Relaxed structures: F-43m CuI(110) on I-42d CdSiAs2(101)

3 cells of CuI(110) on 2 of CdSiAs2(101), with [001] along [010]; the film is strained by −1.4% and −2.2% in the plane and +1.9% along its normal. The learned potential PET-MAD placed the film on the substrate, for up to three pairs of terminations. DFT then relaxed up to 6 Å on each side of the interface, with the rest of the substrate held and the rest of the film rigid, and the same atoms of each slab alone.

The interface (40 As, 20 Cd, 27 Cu, 27 I and 20 Si atoms), relaxed in r2SCAN+rVV10:
134
Lattice="5.8999 0 0 0 12.4103 0 0 0 60.48" pbc="T T F"
As 0.9 6.639 7.455
Cd 2.827 5.122 7.929
Cd 2.498 8.332 8.73
As 1.248 10.627 9.019
As 4.672 3.935 9.176
Si 0.032 5.946 9.526
As 1.67 1.82 9.939
Si 2.625 12.159 10.1
As 4.634 7.859 10.219
Si 5.855 9.783 10.822
Si 3.009 3.571 10.86
As 1.493 5.361 11.322
As 4.479 11.655 11.343
Cd 0.1 1.312 12.068
Cd 2.928 7.386 12.183
As 4.198 3.092 12.824
As 1.22 9.309 12.781
Cd 0 4.995 13.445
Cd 2.95 11.2 13.445
As 1.475 0.805 14.304
As 4.425 7.01 14.304
Si 2.95 2.593 14.743
Si 0 8.799 14.743
As 1.713 4.495 15.392
As 4.663 10.7 15.392
Si 0 0.192 16.04
Si 2.95 6.397 16.04
As 4.425 1.981 16.479
As 1.475 8.186 16.479
Cd 0 3.996 17.338
Cd 2.95 10.201 17.338
As 4.186 5.898 17.987
As 1.237 12.103 17.987
Cd 2.95 1.594 18.636
Cd 0 7.8 18.636
As 1.475 3.61 19.494
As 4.425 9.815 19.494
Si 2.95 5.398 19.933
Si 0 11.603 19.933
As 4.663 1.095 20.582
As 1.713 7.3 20.582
Si 0 2.997 21.231
Si 2.95 9.202 21.231
As 4.425 4.785 21.67
As 1.475 10.991 21.67
Cd 2.95 0.596 22.529
Cd 0 6.801 22.529
As 1.237 2.497 23.177
As 4.186 8.703 23.177
Cd 2.95 4.399 23.826
Cd 0 10.604 23.826
As 4.425 0.209 24.685
As 1.475 6.415 24.685
Si 0 1.998 25.124
Si 2.95 8.203 25.124
As 4.663 3.9 25.773
As 1.713 10.105 25.773
Si 0 5.802 26.421
Si 2.95 12.007 26.421
As 1.475 1.385 26.86
As 4.425 7.59 26.86
Cd 2.95 3.4 27.719
Cd 0 9.605 27.719
As 1.248 5.319 28.335
As 4.165 11.491 28.392
Cd 5.898 0.977 28.991
Cd 3.05 7.093 29.102
As 4.461 3.004 29.823
As 1.548 9.171 29.844
Si 0.041 4.819 30.281
Si 2.916 11.049 30.356
As 1.658 0.526 30.984
Si 5.573 8.657 31.046
As 4.62 6.576 31.226
Si 2.939 2.468 31.562
As 1.75 4.513 31.896
As 4.181 10.153 32.165
Cd 5.542 12.365 32.589
Cd 5.846 3.515 33.372
As 3.986 1.847 33.559
I 0.96 7.804 35.121
I 1.123 11.966 35.39
Cu 2.78 1.587 35.508
I 1.235 3.663 36.008
Cu 2.001 6.048 36.547
Cu 1.652 9.773 36.601
Cu 0.059 7.799 37.515
Cu 5.748 11.663 37.577
I 4.026 9.713 37.67
I 4.083 1.362 37.761
I 4.175 5.759 37.806
Cu 5.434 3.496 37.925
Cu 2.666 9.793 39.847
Cu 2.63 1.465 39.87
Cu 2.627 5.663 39.856
I 1.092 7.736 39.885
I 1.069 11.819 39.873
I 1.129 3.566 39.965
I 4.028 1.499 42.047
Cu 5.56 3.568 42.047
I 4.028 5.636 42.047
Cu 5.56 7.704 42.047
I 4.028 9.773 42.047
Cu 5.56 11.841 42.047
Cu 2.61 1.499 44.203
I 1.078 3.568 44.203
Cu 2.61 5.636 44.203
I 1.078 7.705 44.203
Cu 2.61 9.773 44.203
I 1.078 11.841 44.203
I 4.028 1.499 46.359
Cu 5.56 3.568 46.359
I 4.028 5.636 46.359
Cu 5.56 7.704 46.359
I 4.028 9.773 46.359
Cu 5.56 11.841 46.359
I 1.135 3.574 48.469
I 1.135 7.711 48.469
I 1.135 11.848 48.469
Cu 2.672 1.505 48.596
Cu 2.672 5.641 48.596
Cu 2.672 9.778 48.596
I 4.188 1.51 50.636
I 4.188 5.647 50.636
I 4.188 9.784 50.636
Cu 5.894 3.576 50.787
Cu 5.894 7.713 50.787
Cu 5.894 11.85 50.787
Cu 1.857 1.513 51.725
Cu 1.857 5.65 51.725
Cu 1.857 9.787 51.725
I 1.152 3.582 53.034
I 1.152 7.718 53.034
I 1.152 11.855 53.034

The strained slab of F-43m CuI(110) alone (27 Cu and 27 I atoms), relaxed in r2SCAN+rVV10:
54
Lattice="5.8999 0 0 0 12.4103 0 0 0 30.72" pbc="T T F"
I 1.104 11.845 6.534
I 1.1 3.573 6.555
I 1.106 7.707 6.565
Cu 1.976 9.789 7.705
Cu 1.909 1.498 7.757
Cu 1.678 5.637 7.954
Cu 5.824 3.619 8.802
Cu 5.814 7.604 8.804
Cu 5.83 11.848 8.786
I 4.162 1.504 8.931
I 4.092 5.619 8.912
I 4.182 9.755 8.939
Cu 2.656 1.493 10.993
Cu 2.626 5.632 10.999
Cu 2.661 9.772 10.992
I 1.105 3.555 11.091
I 1.107 7.709 11.089
I 1.115 11.836 11.08
I 4.015 1.495 13.213
Cu 5.548 3.563 13.213
I 4.015 5.632 13.213
Cu 5.548 7.7 13.213
I 4.015 9.769 13.213
Cu 5.548 11.837 13.213
Cu 2.598 1.495 15.37
I 1.066 3.564 15.369
Cu 2.598 5.632 15.37
I 1.066 7.701 15.369
Cu 2.598 9.769 15.37
I 1.066 11.837 15.369
I 4.015 1.495 17.526
Cu 5.548 3.563 17.526
I 4.015 5.632 17.526
Cu 5.548 7.7 17.526
I 4.015 9.769 17.526
Cu 5.548 11.837 17.526
I 1.123 3.57 19.635
I 1.123 7.707 19.635
I 1.123 11.844 19.635
Cu 2.66 1.5 19.762
Cu 2.66 5.637 19.762
Cu 2.66 9.774 19.762
I 4.175 1.506 21.802
I 4.175 5.643 21.802
I 4.175 9.78 21.802
Cu 5.882 3.572 21.953
Cu 5.882 7.709 21.953
Cu 5.882 11.846 21.953
Cu 1.844 1.509 22.891
Cu 1.844 5.646 22.891
Cu 1.844 9.783 22.891
I 1.139 3.578 24.201
I 1.139 7.714 24.201
I 1.139 11.851 24.201
